Relaxed surfaces of TaGeIr (F-43m)

Miller indices refer to the conventional cell with roughly a = 6.0 Å. A slab's termination, or an adsorbate's site, needn't be the most stable one. Unless it was free, the lattice is the bulk crystal's, which may come from another functional.

A (111) slab (5 Ge, 5 Ir and 5 Ta atoms), relaxed in r2SCAN with the first 7 atoms held:
15
Lattice="4.2312 0 0 -2.1156 3.6643 0 0 0 30.4463" pbc="T T F"
Ir 0 0 11.768
Ta 0 2.443 12.632
Ge 0 0 14.359
Ir 0 2.443 15.223
Ta 2.116 1.221 16.087
Ge 0 2.443 17.814
Ir 2.116 1.221 18.678
Ge 0 2.443 7.717
Ir 2.116 1.221 8.379
Ta 0 0 9.147
Ge 2.116 1.221 10.917
Ta 0 0 19.524
Ge 2.116 1.221 21.287
Ir 0 0 22.137
Ta 0 2.443 22.902

A (110) slab (7 Ge, 7 Ir and 7 Ta atoms), relaxed in r2SCAN:
21
Lattice="4.2312 0 0 0 5.9838 0 0 0 27.5935" pbc="T T F"
Ge 0 3.035 7.365
Ta 0 5.904 7.497
Ir 2.116 1.42 7.559
Ta 2.116 2.988 9.514
Ir 0 4.53 9.577
Ge 2.116 5.978 9.591
Ta 0 0.023 11.692
Ir 2.116 1.509 11.677
Ge 0 3.006 11.677
Ge 2.116 0.019 13.797
Ta 2.116 3.009 13.797
Ir 0 4.508 13.797
Ta 0 0.023 15.902
Ir 2.116 1.509 15.917
Ge 0 3.006 15.917
Ir 0 4.53 18.017
Ge 2.116 5.978 18.002
Ta 2.116 2.988 18.079
Ir 2.116 1.42 20.035
Ta 0 5.904 20.096
Ge 0 3.035 20.229

A (331) slab (20 Ge, 20 Ir and 20 Ta atoms), relaxed in r2SCAN with the first 22 atoms held:
60
Lattice="8.4624 0 0 2.1156 9.2216 0 0 0 28.6278" pbc="T T F"
Ge 2.116 7.28 12.255
Ge 6.347 7.28 12.255
Ir 4.231 5.824 12.598
Ir 8.462 5.824 12.598
Ta 2.116 4.368 12.941
Ta 6.347 4.368 12.941
Ge 2.116 1.456 13.627
Ge 6.347 1.456 13.627
Ir 0 0 13.971
Ir 4.231 0 13.971
Ta 4.231 7.766 14.314
Ta 8.462 7.766 14.314
Ge 4.231 4.853 15
Ge 8.462 4.853 15
Ir 2.116 3.397 15.343
Ir 6.347 3.397 15.343
Ta 4.231 1.941 15.687
Ta 8.462 1.941 15.687
Ge 2.116 8.251 16.373
Ge 6.347 8.251 16.373
Ir 4.231 6.795 16.716
Ir 8.462 6.795 16.716
Ge 2.106 6.107 8.377
Ge 6.362 6.093 8.397
Ir 8.468 4.685 8.642
Ir 4.233 4.842 8.657
Ta 2.209 3.31 8.797
Ta 6.251 3.299 8.78
Ta 8.454 1.735 9.072
Ge 2.252 0.461 9.304
Ge 6.212 0.451 9.287
Ir 2.102 8.275 9.822
Ir 6.356 8.234 9.878
Ta 8.476 6.816 10.128
Ta 4.213 6.87 10.176
Ge 4.235 3.866 10.934
Ge 8.461 3.895 10.972
Ir 2.095 2.425 11.204
Ir 6.369 2.422 11.199
Ta 4.233 0.98 11.538
Ta 8.463 0.928 11.629
Ta 2.114 5.326 17.047
Ta 6.35 5.337 17.121
Ge 6.36 2.402 17.721
Ge 2.1 2.455 17.751
Ir 4.214 1.05 18.044
Ir 8.468 0.961 18.08
Ta 4.298 8.799 18.405
Ta 8.39 8.807 18.398
Ir 6.344 4.185 19.387
Ir 2.12 4.392 19.391
Ge 4.429 5.72 19.44
Ge 8.268 5.724 19.411
Ta 2.117 7.076 19.482
Ta 4.182 2.845 19.803
Ta 8.51 2.844 19.772
Ge 4.23 0.068 20.527
Ir 8.546 8.009 20.644
Ir 4.143 8.017 20.658
Ge 8.464 0.37 20.823

A (331) slab (20 Ge, 20 Ir and 20 Ta atoms), relaxed in r2SCAN with the first 22 atoms held:
60
Lattice="8.4624 0 0 2.1156 9.2216 0 0 0 28.6278" pbc="T T F"
Ge 2.116 7.28 12.255
Ge 6.347 7.28 12.255
Ir 4.231 5.824 12.598
Ir 8.462 5.824 12.598
Ta 2.116 4.368 12.941
Ta 6.347 4.368 12.941
Ge 2.116 1.456 13.627
Ge 6.347 1.456 13.627
Ir 0 0 13.971
Ir 4.231 0 13.971
Ta 4.231 7.766 14.314
Ta 8.462 7.766 14.314
Ge 4.231 4.853 15
Ge 8.462 4.853 15
Ir 2.116 3.397 15.343
Ir 6.347 3.397 15.343
Ta 4.231 1.941 15.687
Ta 8.462 1.941 15.687
Ge 2.116 8.251 16.373
Ge 6.347 8.251 16.373
Ir 4.231 6.795 16.716
Ir 8.462 6.795 16.716
Ge 2.099 6.102 8.389
Ge 6.367 6.085 8.402
Ir 8.468 4.681 8.649
Ir 4.23 4.842 8.658
Ta 2.213 3.302 8.788
Ta 6.251 3.298 8.784
Ta 8.463 1.733 9.059
Ge 6.218 0.445 9.294
Ge 2.252 0.451 9.306
Ir 2.106 8.273 9.825
Ir 6.357 8.231 9.878
Ta 8.479 6.812 10.131
Ta 4.213 6.867 10.179
Ge 4.233 3.868 10.936
Ge 8.462 3.89 10.975
Ir 2.097 2.424 11.2
Ir 6.366 2.423 11.198
Ta 4.233 0.978 11.536
Ta 8.462 0.93 11.627
Ta 2.115 5.323 17.047
Ta 6.348 5.339 17.119
Ge 6.367 2.407 17.73
Ge 2.095 2.457 17.757
Ir 4.218 1.057 18.038
Ir 8.471 0.957 18.091
Ta 4.308 8.801 18.407
Ta 8.382 8.809 18.4
Ir 6.353 4.193 19.394
Ir 2.108 4.398 19.397
Ge 4.42 5.713 19.391
Ge 8.271 5.724 19.403
Ta 2.115 7.083 19.465
Ta 8.511 2.837 19.79
Ta 4.18 2.852 19.793
Ge 4.218 0.215 20.61
Ir 4.216 7.959 20.63
Ir 8.478 7.989 20.628
Ge 8.47 0.329 20.79

A (311) slab (9 Ge, 9 Ir and 9 Ta atoms), relaxed in r2SCAN with the first 12 atoms held:
27
Lattice="4.2312 0 0 -2.1156 7.0166 0 0 0 30.6866" pbc="T T F"
Ta 2.116 0.638 12.411
Ir 0 5.103 12.863
Ge 0 2.551 13.314
Ta 2.116 4.465 14.216
Ir 2.116 1.914 14.667
Ge 0 6.379 15.118
Ta 0 1.276 16.02
Ir 2.116 5.741 16.471
Ge 2.116 3.189 16.922
Ta 0 5.103 17.824
Ir 0 2.551 18.275
Ge 0 0 18.726
Ir 2.116 0.683 7.647
Ge 0 5.235 8.044
Ta 0 0.039 8.814
Ir 2.116 4.561 9.312
Ge 2.116 2.036 9.713
Ta 0 3.826 10.591
Ir 0 1.278 11.072
Ge 2.116 5.748 11.54
Ta 2.116 1.919 19.645
Ir 0 6.373 20.05
Ge 0 3.888 20.51
Ta 2.116 5.888 21.517
Ir 2.116 3.306 21.867
Ge 2.116 0.52 22.358
Ta 0 2.189 22.671
